Relaxed structures from a DFT study of the reaction H* + H* → H2(g) (recombinative desorption) at neighbouring atoms of two dimers in one row (Si-H and Si-H) on otherwise clean Si(001)-2×1

They can include metastable forms and reference structures, such as a clean host or a free molecule. Learned potentials proposed many of the starting structures, and made any amorphous part.

A slab (H34Si112), relaxed in r2SCAN+rVV10 with the first 64 atoms held:
146
Lattice="15.3748 0 0 0 15.3748 0 0 0 22.5" pbc="T T F"
H 1.922 0.789 6
H 5.766 0.789 6
H 9.609 0.789 6
H 13.453 0.789 6
H 1.922 3.055 6
H 5.766 3.055 6
H 9.609 3.055 6
H 13.453 3.055 6
H 1.922 4.633 6
H 5.766 4.633 6
H 9.609 4.633 6
H 13.453 4.633 6
H 1.922 6.899 6
H 5.766 6.899 6
H 9.609 6.899 6
H 13.453 6.899 6
H 1.922 8.476 6
H 5.766 8.476 6
H 9.609 8.476 6
H 13.453 8.476 6
H 1.922 10.742 6
H 5.766 10.742 6
H 9.609 10.742 6
H 13.453 10.742 6
H 1.922 12.32 6
H 5.766 12.32 6
H 9.609 12.32 6
H 13.453 12.32 6
H 1.922 14.586 6
H 5.766 14.586 6
H 9.609 14.586 6
H 13.453 14.586 6
Si 1.922 1.922 6.968
Si 5.766 1.922 6.968
Si 9.609 1.922 6.968
Si 13.453 1.922 6.968
Si 1.922 5.766 6.968
Si 5.766 5.766 6.968
Si 9.609 5.766 6.968
Si 13.453 5.766 6.968
Si 1.922 9.609 6.968
Si 5.766 9.609 6.968
Si 9.609 9.609 6.968
Si 13.453 9.609 6.968
Si 1.922 13.453 6.968
Si 5.766 13.453 6.968
Si 9.609 13.453 6.968
Si 13.453 13.453 6.968
Si 0 1.922 8.327
Si 3.844 1.922 8.327
Si 7.687 1.922 8.327
Si 11.531 1.922 8.327
Si 0 5.766 8.327
Si 3.844 5.766 8.327
Si 7.687 5.766 8.327
Si 11.531 5.766 8.327
Si 0 9.609 8.327
Si 3.844 9.609 8.327
Si 7.687 9.609 8.327
Si 11.531 9.609 8.327
Si 0 13.453 8.327
Si 3.844 13.453 8.327
Si 7.687 13.453 8.327
Si 11.531 13.453 8.327
Si 3.864 -0.001 9.688
Si 7.627 -0.001 9.686
Si 11.543 0.002 9.688
Si 15.311 0.001 9.681
Si 3.899 3.841 9.674
Si 7.665 3.845 9.681
Si 11.588 3.845 9.684
Si 15.358 3.842 9.68
Si 3.861 7.688 9.682
Si 7.629 7.69 9.682
Si 11.552 7.689 9.682
Si 15.314 7.689 9.678
Si 3.909 11.533 9.678
Si 7.681 11.524 9.699
Si 11.589 11.527 9.69
Si 15.363 11.533 9.683
Si 1.949 3.841 10.938
Si 9.629 3.836 10.944
Si 1.893 7.689 10.938
Si 9.587 7.704 10.939
Si 1.957 11.536 10.939
Si 1.89 15.373 10.939
Si 9.65 11.516 10.981
Si 9.579 15.36 10.953
Si 13.424 0.002 11.138
Si 5.781 3.831 11.126
Si 13.482 3.838 11.133
Si 5.739 7.695 11.136
Si 13.43 7.695 11.135
Si 5.788 11.542 11.137
Si 13.487 11.544 11.134
Si 5.741 15.366 11.148
Si 9.612 5.778 12.243
Si 1.918 1.921 12.265
Si 9.605 1.919 12.277
Si 1.918 5.765 12.261
Si 1.925 9.611 12.261
Si 9.6 9.576 12.323
Si 9.589 13.449 12.287
Si 1.925 13.454 12.273
Si 5.76 1.92 12.549
Si 13.45 1.923 12.55
Si 5.73 5.755 12.514
Si 13.471 5.764 12.525
Si 5.752 9.621 12.539
Si 13.473 9.623 12.535
Si 13.449 13.461 12.549
Si 5.785 13.45 12.567
Si 7.76 5.783 13.738
Si 0.104 1.815 13.803
Si 7.78 1.792 13.815
Si 3.732 2.028 13.8
Si 11.422 2.029 13.803
Si 3.727 5.655 13.8
Si 11.441 5.669 13.757
Si 0.108 5.873 13.799
Si 0.116 9.51 13.796
Si 3.734 9.725 13.801
Si 7.767 9.654 13.792
Si 11.481 9.774 13.828
Si 3.746 13.347 13.803
Si 11.422 13.367 13.799
Si 7.819 13.485 13.812
Si 0.103 13.566 13.802
Si 10.522 0.003 14.534
Si 0.99 3.843 14.535
Si 8.698 3.802 14.53
Si 2.853 7.692 14.529
Si 10.731 7.73 14.544
Si 0.991 11.541 14.538
Si 2.852 15.371 14.537
Si 8.385 7.701 14.948
Si 8.442 11.551 15.019
Si 10.919 3.865 15.239
Si 10.873 11.568 15.246
Si 8.302 15.341 15.233
Si 0.628 0.003 15.262
Si 3.214 3.841 15.263
Si 0.629 7.691 15.254
Si 3.213 11.536 15.263
H 8.036 7.64 16.395
H 7.814 11.532 16.373

A slab (H34Si112), relaxed in r2SCAN+rVV10 with the first 64 atoms held:
146
Lattice="15.3748 0 0 0 15.3748 0 0 0 22.5" pbc="T T F"
H 1.922 0.789 6
H 5.766 0.789 6
H 9.609 0.789 6
H 13.453 0.789 6
H 1.922 3.055 6
H 5.766 3.055 6
H 9.609 3.055 6
H 13.453 3.055 6
H 1.922 4.633 6
H 5.766 4.633 6
H 9.609 4.633 6
H 13.453 4.633 6
H 1.922 6.899 6
H 5.766 6.899 6
H 9.609 6.899 6
H 13.453 6.899 6
H 1.922 8.476 6
H 5.766 8.476 6
H 9.609 8.476 6
H 13.453 8.476 6
H 1.922 10.742 6
H 5.766 10.742 6
H 9.609 10.742 6
H 13.453 10.742 6
H 1.922 12.32 6
H 5.766 12.32 6
H 9.609 12.32 6
H 13.453 12.32 6
H 1.922 14.586 6
H 5.766 14.586 6
H 9.609 14.586 6
H 13.453 14.586 6
Si 1.922 1.922 6.968
Si 5.766 1.922 6.968
Si 9.609 1.922 6.968
Si 13.453 1.922 6.968
Si 1.922 5.766 6.968
Si 5.766 5.766 6.968
Si 9.609 5.766 6.968
Si 13.453 5.766 6.968
Si 1.922 9.609 6.968
Si 5.766 9.609 6.968
Si 9.609 9.609 6.968
Si 13.453 9.609 6.968
Si 1.922 13.453 6.968
Si 5.766 13.453 6.968
Si 9.609 13.453 6.968
Si 13.453 13.453 6.968
Si 0 1.922 8.327
Si 3.844 1.922 8.327
Si 7.687 1.922 8.327
Si 11.531 1.922 8.327
Si 0 5.766 8.327
Si 3.844 5.766 8.327
Si 7.687 5.766 8.327
Si 11.531 5.766 8.327
Si 0 9.609 8.327
Si 3.844 9.609 8.327
Si 7.687 9.609 8.327
Si 11.531 9.609 8.327
Si 0 13.453 8.327
Si 3.844 13.453 8.327
Si 7.687 13.453 8.327
Si 11.531 13.453 8.327
Si 3.864 0 9.686
Si 7.628 -0.001 9.685
Si 11.544 0.001 9.686
Si 15.315 0.002 9.677
Si 3.902 3.841 9.678
Si 7.669 3.842 9.684
Si 11.585 3.845 9.688
Si 15.353 3.843 9.686
Si 3.865 7.687 9.684
Si 7.64 7.69 9.688
Si 11.555 7.688 9.683
Si 15.317 7.686 9.678
Si 3.905 11.532 9.678
Si 7.668 11.531 9.685
Si 11.582 11.529 9.687
Si 15.358 11.531 9.684
Si 1.893 0.001 10.938
Si 1.95 3.843 10.939
Si 1.896 7.686 10.938
Si 1.953 11.533 10.938
Si 9.63 3.85 10.954
Si 9.599 7.703 10.955
Si 9.627 11.524 10.955
Si 9.58 15.371 10.953
Si 13.429 0.008 11.13
Si 5.787 3.833 11.13
Si 13.476 3.845 11.144
Si 5.745 7.688 11.137
Si 13.435 7.68 11.134
Si 5.786 11.537 11.136
Si 13.476 11.53 11.134
Si 5.741 15.371 11.145
Si 1.92 1.922 12.266
Si 9.605 1.923 12.28
Si 1.921 5.765 12.266
Si 9.639 5.78 12.267
Si 1.926 9.609 12.263
Si 9.607 9.614 12.293
Si 9.574 13.446 12.27
Si 1.925 13.454 12.266
Si 5.75 5.754 12.528
Si 5.76 9.613 12.539
Si 13.472 9.605 12.534
Si 13.473 13.461 12.527
Si 5.765 1.921 12.553
Si 13.452 1.92 12.551
Si 13.451 5.764 12.553
Si 5.774 13.453 12.556
Si 0.106 1.813 13.803
Si 7.787 1.802 13.82
Si 3.735 2.029 13.802
Si 11.426 2.026 13.811
Si 3.736 5.653 13.8
Si 11.419 5.696 13.797
Si 7.786 5.794 13.753
Si 0.106 5.872 13.799
Si 0.114 9.497 13.798
Si 7.787 9.611 13.779
Si 11.45 9.609 13.779
Si 3.739 9.719 13.797
Si 3.741 13.347 13.799
Si 11.44 13.422 13.756
Si 7.805 13.507 13.806
Si 0.111 13.563 13.801
Si 2.852 -0.001 14.535
Si 10.497 0.023 14.542
Si 0.989 3.843 14.536
Si 8.719 3.807 14.536
Si 2.858 7.687 14.53
Si 0.99 11.53 14.531
Si 10.82 7.666 14.916
Si 10.769 11.526 14.947
Si 8.431 7.691 14.992
Si 8.369 11.546 14.987
Si 10.932 3.856 15.235
Si 8.282 15.346 15.249
Si 0.628 0 15.264
Si 3.214 3.842 15.263
Si 0.636 7.684 15.258
Si 3.213 11.533 15.256
H 7.893 7.661 16.382
H 7.866 11.531 16.391
